Relaxed structures: P-6m2 WC(11-20) on Fd-3m C(111)

3 cells of WC(11-20) on 8 of C(111), with [1-100] along [10-1]; the film is strained by +2.6% and +0.0% in the plane and −0.8% along its normal. The learned potential PET-MAD placed the film on the substrate, for up to three pairs of terminations. DFT then relaxed up to 6 Å on each side of the interface, with the rest of the substrate held and the rest of the film rigid, and the same atoms of each slab alone.

The interface (136 C, 8 H and 24 W atoms), relaxed in r2SCAN+rVV10:
168
Lattice="5.0329 0 0 0 8.7173 0 0 0 40.32" pbc="T T F"
H 1.26 0.726 7.372
H 3.776 0.726 7.372
H 0.002 2.905 7.372
H 2.518 2.905 7.372
H 1.26 5.085 7.372
H 3.776 5.085 7.372
H 0.002 7.264 7.372
H 2.518 7.264 7.372
C 1.259 0.726 8.472
C 3.775 0.726 8.472
C 0 2.905 8.472
C 2.517 2.905 8.472
C 1.259 5.085 8.472
C 3.775 5.085 8.472
C 0 7.264 8.472
C 2.517 7.264 8.472
C 0.001 1.452 8.956
C 2.517 1.452 8.956
C 1.259 3.631 8.956
C 3.775 3.631 8.956
C 0.001 5.811 8.956
C 2.517 5.811 8.956
C 1.259 7.99 8.956
C 3.775 7.99 8.956
C 0 1.452 10.498
C 2.517 1.452 10.498
C 1.258 3.632 10.498
C 3.775 3.632 10.498
C 0 5.811 10.498
C 2.517 5.811 10.498
C 1.258 7.99 10.498
C 3.775 7.99 10.498
C 0 0 11.011
C 2.517 0 11.011
C 1.259 2.179 11.011
C 3.775 2.179 11.011
C 0 4.358 11.011
C 2.517 4.358 11.011
C 1.259 6.537 11.011
C 3.775 6.537 11.011
C 0 0 12.548
C 2.517 0 12.548
C 1.258 2.179 12.548
C 3.775 2.179 12.548
C 0 4.359 12.548
C 2.517 4.359 12.548
C 1.258 6.538 12.548
C 3.775 6.538 12.548
C 1.258 0.726 13.062
C 3.775 0.726 13.062
C 0 2.906 13.062
C 2.517 2.906 13.062
C 1.258 5.085 13.062
C 3.775 5.085 13.062
C 0 7.264 13.062
C 2.517 7.264 13.062
C 1.258 0.726 14.603
C 3.775 0.726 14.603
C 0 2.906 14.603
C 2.517 2.906 14.603
C 1.258 5.085 14.603
C 3.775 5.085 14.603
C 0 7.264 14.603
C 2.517 7.264 14.603
C 0 1.453 15.116
C 2.517 1.453 15.116
C 1.258 3.632 15.116
C 3.775 3.632 15.116
C 0 5.811 15.116
C 2.517 5.811 15.116
C 1.258 7.991 15.116
C 3.775 7.991 15.116
C 0 1.453 16.657
C 2.517 1.453 16.657
C 1.258 3.632 16.657
C 3.775 3.632 16.657
C 0 5.811 16.657
C 2.517 5.811 16.657
C 1.258 7.991 16.657
C 3.775 7.991 16.657
C 0 0 17.171
C 2.517 0 17.171
C 1.258 2.179 17.171
C 3.775 2.179 17.171
C 0 4.359 17.171
C 2.517 4.359 17.171
C 1.258 6.538 17.171
C 3.775 6.538 17.171
C 2.534 0.007 18.712
C 1.259 2.171 18.73
C 3.781 2.183 18.735
C 2.506 4.361 18.71
C 5.024 4.351 18.709
C 1.248 6.542 18.704
C 3.768 6.539 18.707
C 0.014 8.715 18.717
C 1.278 0.71 19.237
C 3.819 0.733 19.236
C 2.499 2.913 19.228
C 1.231 5.086 19.203
C 3.77 5.078 19.202
C 2.508 7.275 19.194
C 5.023 7.264 19.229
C 0.008 2.904 19.259
C 1.212 5.117 20.745
C 2.501 7.253 20.708
C 1.313 0.71 20.796
C 3.857 0.729 20.806
C 2.529 2.918 20.775
C 3.747 5.076 20.766
C 4.992 7.252 20.823
C 0.012 2.923 20.863
C 2.468 5.822 21.149
C 4.974 5.818 21.233
C 2.603 1.44 21.258
C 3.749 3.627 21.293
C 1.251 7.909 21.31
C 3.744 7.983 21.285
C 0.145 1.464 21.389
C 1.199 3.736 21.365
C 0.656 1.473 22.927
C 1.188 4.186 22.956
C 1.237 7.405 22.973
W 2.713 0.053 23.072
W 2.676 2.816 23.066
W 2.821 5.784 23.151
W 0.27 5.797 24.286
W 0.147 2.88 24.426
C 3.586 7.26 24.444
W 0.154 8.707 24.403
C 3.515 1.442 24.496
C 3.584 4.311 24.456
C 1.035 4.364 25.847
C 1.03 7.226 25.839
C 0.996 1.432 25.862
W 2.689 2.888 25.897
W 2.701 5.793 25.899
W 2.694 8.695 25.891
C 3.532 1.431 27.331
W 0.176 2.889 27.307
C 3.541 4.345 27.323
W 0.184 5.793 27.292
C 3.538 7.242 27.32
W 0.177 8.696 27.303
C 1.014 1.433 28.758
W 2.695 2.887 28.764
C 1.014 4.339 28.758
W 2.695 5.793 28.764
C 1.014 7.245 28.758
W 2.695 8.699 28.764
C 3.534 1.432 30.195
W 0.189 2.886 30.193
C 3.534 4.338 30.195
W 0.189 5.792 30.193
C 3.534 7.244 30.195
W 0.189 8.698 30.193
C 1.039 1.431 31.656
W 2.701 2.887 31.69
C 1.039 4.337 31.656
W 2.701 5.793 31.69
C 1.039 7.243 31.656
W 2.701 8.698 31.69
C 3.668 1.43 32.943
C 3.668 4.336 32.943
C 3.668 7.242 32.943
W 0.074 2.884 32.956
W 0.074 5.79 32.956
W 0.074 8.696 32.956

The slab of Fd-3m C(111) alone (112 C and 8 H atoms), relaxed in r2SCAN+rVV10:
120
Lattice="5.0329 0 0 0 8.7173 0 0 0 28" pbc="T T F"
H 1.26 0.726 7.02
H 3.776 0.726 7.02
H 0.002 2.905 7.02
H 2.518 2.905 7.02
H 1.26 5.085 7.02
H 3.776 5.085 7.02
H 0.002 7.264 7.02
H 2.518 7.264 7.02
C 1.259 0.726 8.12
C 3.775 0.726 8.12
C 0 2.905 8.12
C 2.517 2.905 8.12
C 1.259 5.085 8.12
C 3.775 5.085 8.12
C 0 7.264 8.12
C 2.517 7.264 8.12
C 0.001 1.452 8.604
C 2.517 1.452 8.604
C 1.259 3.631 8.604
C 3.775 3.631 8.604
C 0.001 5.811 8.604
C 2.517 5.811 8.604
C 1.259 7.99 8.604
C 3.775 7.99 8.604
C 0 1.452 10.146
C 2.517 1.452 10.146
C 1.258 3.632 10.146
C 3.775 3.632 10.146
C 0 5.811 10.146
C 2.517 5.811 10.146
C 1.258 7.99 10.146
C 3.775 7.99 10.146
C 0 0 10.659
C 2.517 0 10.659
C 1.259 2.179 10.659
C 3.775 2.179 10.659
C 0 4.358 10.659
C 2.517 4.358 10.659
C 1.259 6.537 10.659
C 3.775 6.537 10.659
C 0 0 12.196
C 2.517 0 12.196
C 1.258 2.179 12.196
C 3.775 2.179 12.196
C 0 4.359 12.196
C 2.517 4.359 12.196
C 1.258 6.538 12.196
C 3.775 6.538 12.196
C 1.258 0.726 12.71
C 3.775 0.726 12.71
C 0 2.906 12.71
C 2.517 2.906 12.71
C 1.258 5.085 12.71
C 3.775 5.085 12.71
C 0 7.264 12.71
C 2.517 7.264 12.71
C 1.258 0.726 14.251
C 3.775 0.726 14.251
C 0 2.906 14.251
C 2.517 2.906 14.251
C 1.258 5.085 14.251
C 3.775 5.085 14.251
C 0 7.264 14.251
C 2.517 7.264 14.251
C 0 1.453 14.764
C 2.517 1.453 14.764
C 1.258 3.632 14.764
C 3.775 3.632 14.764
C 0 5.811 14.764
C 2.517 5.811 14.764
C 1.258 7.991 14.764
C 3.775 7.991 14.764
C 0 1.453 16.305
C 2.517 1.453 16.305
C 1.258 3.632 16.305
C 3.775 3.632 16.305
C 0 5.811 16.305
C 2.517 5.811 16.305
C 1.258 7.991 16.305
C 3.775 7.991 16.305
C 0 0 16.819
C 2.517 0 16.819
C 1.258 2.179 16.819
C 3.775 2.179 16.819
C 0 4.359 16.819
C 2.517 4.359 16.819
C 1.258 6.538 16.819
C 3.775 6.538 16.819
C 2.519 0 18.374
C 1.256 2.179 18.378
C 3.776 2.179 18.377
C 2.514 4.355 18.377
C 5.03 4.355 18.379
C 1.26 6.536 18.377
C 3.775 6.538 18.381
C 0.005 8.714 18.375
C 1.262 0.725 18.856
C 3.779 0.724 18.853
C 0 2.904 18.864
C 2.516 2.901 18.858
C 1.256 5.081 18.854
C 3.772 5.082 18.859
C 0.003 7.263 18.861
C 2.516 7.265 18.856
C 1.246 0.721 20.541
C 2.51 2.894 20.538
C 1.25 5.083 20.542
C 3.768 5.08 20.55
C 2.511 7.261 20.54
C 3.769 0.723 20.554
C 5.027 2.905 20.554
C 5.026 7.261 20.554
C 2.507 1.441 20.811
C 5.025 1.452 20.819
C 1.256 3.628 20.809
C 3.766 3.626 20.815
C 2.51 5.808 20.805
C 5.025 5.808 20.814
C 1.253 7.985 20.811
C 3.768 7.986 20.815

The strained slab of P-6m2 WC(11-20) alone (24 C and 24 W atoms), relaxed in r2SCAN+rVV10:
48
Lattice="5.0329 0 0 0 8.7173 0 0 0 23.04" pbc="T T F"
C 1.197 1.449 6.624
W 2.633 2.902 6.584
C 1.197 4.355 6.624
W 2.633 5.808 6.584
C 1.197 7.261 6.624
W 2.633 8.713 6.584
C 3.59 1.449 7.901
W 0.214 2.902 7.895
C 3.59 4.355 7.901
W 0.214 5.808 7.895
C 3.59 7.261 7.901
W 0.214 8.713 7.895
C 1.053 1.449 9.362
W 2.734 2.902 9.367
C 1.053 4.355 9.362
W 2.734 5.808 9.367
C 1.053 7.261 9.362
W 2.735 8.713 9.367
C 3.571 1.449 10.809
W 0.21 2.902 10.796
C 3.571 4.355 10.808
W 0.21 5.808 10.796
C 3.571 7.261 10.808
W 0.21 8.713 10.796
C 1.048 1.449 12.245
C 1.048 4.354 12.245
C 1.048 7.26 12.245
W 2.729 2.902 12.251
W 2.729 5.808 12.251
W 2.729 8.714 12.251
C 3.568 1.447 13.682
W 0.223 2.901 13.68
C 3.568 4.353 13.682
W 0.223 5.807 13.68
C 3.568 7.259 13.682
W 0.223 8.713 13.68
C 1.073 1.447 15.143
C 1.073 4.353 15.143
C 1.073 7.258 15.143
W 2.735 2.902 15.177
W 2.735 5.808 15.177
W 2.735 8.714 15.177
C 3.702 1.445 16.43
W 0.108 2.899 16.443
C 3.702 4.351 16.43
W 0.108 5.805 16.443
C 3.702 7.257 16.43
W 0.108 8.711 16.443
